Relaxed point defects in Ba2Nb5O9 (P4/mmm)

Each is one defect in a periodic cell, named by the atoms that it adds and removes. Nearby atoms may have rearranged, and its site needn't be the most stable one. Unless it was free, the lattice is the bulk crystal's, which may come from another functional.

One interstitial C atom (Ba10CNb25O45), relaxed in PBEsol with the lattice free:
81
Lattice="8.3159 -4.158 0 4.158 8.3159 0 0 0 12.2129" pbc="T T T"
O 6.241 -2.084 1.967
Ba 4.176 -0.02 2.039
Ba 8.304 0.015 2.039
O 2.082 2.076 1.95
O 6.239 2.079 1.967
O 10.395 2.075 1.967
Ba 12.459 4.141 2.039
Ba 4.179 4.17 2.039
O 6.243 6.235 1.967
Ba 8.319 4.155 2.051
O 8.32 -2.083 3.977
O 2.084 -0.001 3.977
O 6.24 -0.003 3.993
Nb 2.082 2.076 4.027
O 4.16 2.078 3.977
O 8.322 2.082 3.995
O 2.08 4.154 3.977
O 6.245 4.153 3.995
O 10.393 4.158 3.995
O 4.161 6.234 3.993
O 8.316 6.229 3.995
Nb 6.241 -2.082 4.087
Nb 6.239 2.077 4.087
Nb 10.398 2.076 4.087
Nb 6.24 6.235 4.087
Nb 8.237 -2.083 6.102
Nb 2.084 -0.085 6.102
O 4.165 -0.005 6.102
Nb 6.24 -0.003 6.102
O 8.315 0 6.102
Nb 10.396 0.08 6.102
C 2.082 2.076 6.102
Nb 4.243 2.078 6.102
Nb 8.321 2.077 6.102
O 4.163 4.159 6.102
Nb 6.24 4.153 6.102
O 8.319 4.155 6.102
Nb 10.398 4.158 6.102
Nb 4.161 6.234 6.102
Nb 8.317 6.234 6.102
O 4.159 8.309 6.102
Nb 6.241 -2.082 8.118
Nb 6.239 2.077 8.118
Nb 10.398 2.076 8.118
Nb 6.24 6.235 8.118
O 8.32 -2.083 8.227
O 2.084 -0.001 8.227
O 6.24 -0.003 8.212
Nb 2.082 2.076 8.178
O 4.16 2.078 8.227
O 8.322 2.082 8.21
O 2.08 4.154 8.227
O 6.245 4.153 8.21
O 10.393 4.158 8.21
O 4.161 6.234 8.212
O 8.316 6.229 8.21
O 6.241 -2.084 10.237
Ba 4.176 -0.02 10.165
Ba 8.304 0.015 10.165
O 6.239 2.079 10.237
O 10.395 2.075 10.237
Ba 12.459 4.141 10.165
Ba 4.179 4.17 10.165
Ba 8.319 4.155 10.154
O 6.243 6.235 10.237
O 2.082 2.076 10.254
O 4.162 -2.08 12.209
Nb 6.244 -2.086 12.209
O 8.322 -2.083 12.209
O 2.083 0 12.209
O 6.24 -0.003 12.209
Nb 2.082 2.076 12.209
O 4.158 2.078 12.209
Nb 6.236 2.081 12.209
O 8.318 2.075 12.209
Nb 10.394 2.073 12.209
O 2.081 4.152 12.209
O 6.239 4.156 12.209
O 10.399 4.155 12.209
O 4.161 6.234 12.209
Nb 6.244 6.238 12.209
